Relaxed crystal structures

Cs3KSe4 (Immm), relaxed in r2SCAN+rVV10:
{"group": "Immm", "cell": {"a": 5.247, "b": 6.432, "c": 19.702}, "sites": [["Cs", "2a", 0, 0, 0], ["Cs", "4j", 0.5, 0, 0.2962], ["K", "2c", 0.5, 0.5, 0], ["Se", "8l", 0, 0.3143, 0.3766]]}

Cs2KTlF6 (Fm-3m), relaxed in r2SCAN+rVV10:
{"group": "Fm-3m", "cell": {"a": 9.315}, "sites": [["Tl", "4a", 0, 0, 0], ["K", "4b", 0.5, 0.5, 0.5], ["Cs", "8c", 0.25, 0.25, 0.25], ["F", "24e", 0.2319, 0, 0]]}

CsKS (F-43m), relaxed in r2SCAN+rVV10:
{"group": "F-43m", "cell": {"a": 7.486}, "sites": [["S", "4a", 0, 0, 0], ["Cs", "4b", 0.5, 0.5, 0.5], ["K", "4c", 0.25, 0.25, 0.25]]}

CsK2P (P63mc), relaxed in r2SCAN+rVV10:
{"group": "P6_3mc", "cell": {"a": 5.728, "c": 10.59}, "sites": [["P", "2b", "1/3", "2/3", 0.25], ["K", "2a", 0, 0, 0.2486], ["Cs", "2b", "1/3", "2/3", 0.5861], ["K", "2b", "1/3", "2/3", 0.921]]}

CsK2P (P-3m1), relaxed in r2SCAN+rVV10:
{"group": "P-3m1", "cell": {"a": 5.696, "c": 10.653}, "sites": [["P", "2d", "1/3", "2/3", 0.233], ["K", "2c", 0, 0, 0.2269], ["Cs", "2d", "1/3", "2/3", 0.5916], ["K", "2d", "1/3", "2/3", 0.9243]]}
